Relaxed surfaces of TaNbO5 (P-1)

Miller indices refer to the conventional cell with roughly a = 4.9 Å, b = 5.5 Å, c = 6.8 Å, alpha = 103.6°, beta = 110.6°, gamma = 90.2°. A slab's termination, or an adsorbate's site, needn't be the most stable one. Unless it was free, the lattice is the bulk crystal's, which may come from another functional.

A (-111) slab (8 Nb, 40 O and 8 Ta atoms), relaxed in r2SCAN+rVV10:
56
Lattice="6.8449 0 0 -0.4243 7.3323 0 0 0 27.5117" pbc="T T F"
O 4.389 1.817 7.414
O 0.481 2.452 7.545
O 3.898 5.206 7.871
O 5.895 6.995 8.004
Nb 4.444 0.003 8.213
O 2.029 7.272 8.189
Ta 4.131 3.436 8.401
O 0.779 4.883 8.807
Nb 0.702 2.947 9.166
Ta 0.556 6.671 9.171
O 2.663 2.952 9.373
O 5.541 3.48 9.6
O 4.584 0.466 9.916
O 0.33 1.173 10.098
O 5.997 6.053 10.756
O 1.713 6.681 10.861
O 0.749 3.813 11.359
Ta 5.918 0.625 11.62
O 3.686 4.409 11.587
Nb 5.612 4.369 11.683
O 5.48 2.369 11.977
O 2.598 1.801 12.149
Ta 2.243 3.569 12.53
O 4.016 7.125 12.546
Nb 2.127 7.194 12.55
O 0.476 0.43 12.901
O 5.948 4.883 13.367
O 1.69 5.457 13.433
O 0.934 2.999 14.078
O 3.521 3.573 14.145
O 2.573 0.694 14.61
Nb 0.498 1.263 14.962
O 5.453 1.331 14.965
Ta 0.381 4.887 14.982
O 0.027 6.655 15.363
O 3.989 6.087 15.534
Nb 3.857 4.087 15.829
Ta 3.976 0.498 15.891
O 5.783 4.047 15.925
O 1.876 4.643 16.153
O 0.912 1.775 16.651
O 3.473 2.403 16.755
O 2.295 7.283 17.413
O 5.31 0.658 17.595
O 3.929 4.977 17.912
O -0.038 5.504 18.139
Ta 2.068 1.785 18.341
Nb 1.922 5.509 18.345
O 1.846 3.573 18.705
Ta 5.339 5.021 19.111
Nb 5.45 1.121 19.298
O 0.596 1.184 19.322
O 3.575 1.461 19.508
O 5.572 3.25 19.641
O 2.143 6.005 19.966
O 5.081 6.639 20.098

A (001) slab (4 Nb, 20 O and 4 Ta atoms), relaxed in r2SCAN+rVV10:
28
Lattice="4.8571 0 0 -0.019 5.526 0 0 0 26.177" pbc="T T F"
O 3.494 1.876 7.41
O 3.78 4.633 7.401
Ta 4.721 0.651 8.196
O 1.095 2.122 8.232
Nb 2.549 3.418 8.208
O 1.327 4.89 8.231
O 4.137 0.55 9.986
O 3.142 3.322 10.006
O 1.491 1.428 11.331
O 0.932 4.197 11.335
Nb 0.005 0.169 11.706
Ta 2.468 2.931 11.744
O 3.991 2 12.532
O 3.289 4.754 12.544
O 0.884 0.292 13.645
O 1.568 3.064 13.633
Ta 2.389 4.887 14.433
Nb 0.014 2.123 14.471
O 3.385 0.864 14.846
O 3.924 3.62 14.842
O 0.739 1.741 16.191
O 1.715 4.495 16.171
O 3.781 0.17 17.945
O 3.53 2.928 17.946
Ta 0.155 1.641 17.981
Nb 2.308 4.4 17.969
O 1.381 0.416 18.767
O 1.076 3.185 18.776

A (110) slab (8 Nb, 40 O and 8 Ta atoms), relaxed in r2SCAN+rVV10:
56
Lattice="6.8315 0 0 -0.4118 7.3582 0 0 0 27.4751" pbc="T T F"
O 6.068 0.782 7.42
O 3.193 0.085 7.527
O 6.128 4.719 7.891
O 4.142 2.929 7.99
O 1.159 2.665 8.141
Ta 6.012 2.572 8.213
Nb 5.902 6.492 8.388
O 2.421 5.031 8.83
Nb 2.624 3.249 9.138
Ta 2.524 6.994 9.178
O 0.556 6.975 9.322
O 4.497 6.437 9.61
O 5.887 2.088 9.922
O 3.288 1.381 10.083
O 1.49 3.222 10.832
O 4.062 3.863 10.756
O 2.468 6.112 11.343
O 6.34 5.521 11.549
Nb 4.585 1.936 11.62
Ta 4.4 5.529 11.654
O 4.975 0.203 11.97
O 1.034 0.756 12.128
Ta 1.122 2.735 12.55
O 6.042 2.766 12.543
Nb 0.925 6.362 12.501
O 3.13 2.144 12.892
O 1.509 4.444 13.405
O 4.107 5.023 13.366
O -0.311 6.356 14.109
O 2.287 6.934 14.07
O 1.078 1.876 14.583
Ta 3.085 1.285 14.926
O 4.996 1.254 14.932
Nb 2.871 5.016 14.975
O 3.173 3.264 15.348
O 6.063 3.817 15.505
Ta 6.227 5.849 15.821
Nb 6.454 2.084 15.855
O 4.287 5.858 15.926
O 1.328 5.266 16.132
O 2.717 0.798 16.643
O 0.145 0.157 16.719
O 0.919 2.639 17.392
O 5.152 1.932 17.553
O 6.13 4.941 17.865
O 3.24 4.404 18.153
Nb 1.584 0.771 18.337
Ta 1.271 4.384 18.297
O 1.375 6.347 18.645
Nb 4.724 4.887 19.087
O 3.049 1.355 19.334
Ta 5.026 1.448 19.262
O 0.065 1.091 19.485
O 4.499 6.659 19.584
O 1.014 3.935 19.948
O 4.97 3.238 20.056

A (01-1) slab (6 Nb, 30 O and 6 Ta atoms), relaxed in r2SCAN+rVV10:
42
Lattice="4.8571 0 0 -2.4283 7.3162 0 0 0 31.2403" pbc="T T F"
O -0.05 7.296 7.203
Nb 2.524 0.046 8.894
O 1.901 7.175 9.522
O 1.92 1.691 9.655
O -0.654 5.859 9.78
O 1.898 4.313 9.987
Ta 2.579 5.908 10.762
Ta 2.291 2.81 11.135
O -1.426 4.308 11.95
O 3.462 1.576 11.988
O 1.019 5.664 12.122
O -1.653 7.215 12.132
O 0.863 2.836 12.292
Nb -0.044 1.117 13.302
Nb 0.025 4.655 13.263
O -0.88 2.917 14.287
O 3.859 0.078 14.426
O 1.485 4.216 14.463
O -0.78 5.858 14.461
O 1.528 1.404 14.611
Ta 2.475 3.014 15.475
Ta -0.122 7.125 15.765
O 3.254 1.418 16.629
O 0.922 2.744 16.814
O 3.133 4.281 16.779
O 0.868 5.923 16.777
O -1.624 7.222 16.953
Nb -0.032 1.706 17.938
Nb 2.328 5.484 17.978
O 1.49 7.303 18.948
O -0.851 2.924 19.108
O 1.334 4.475 19.118
O 1.319 1.247 19.252
O -1.078 5.831 19.29
Ta 2.49 0.013 20.105
Ta -0.226 4.231 20.478
O 0.455 5.826 21.253
O 3.007 4.28 21.461
O 2.861 1.132 21.586
O 0.452 2.964 21.718
Nb 2.257 2.777 22.346
O 2.403 2.843 24.037
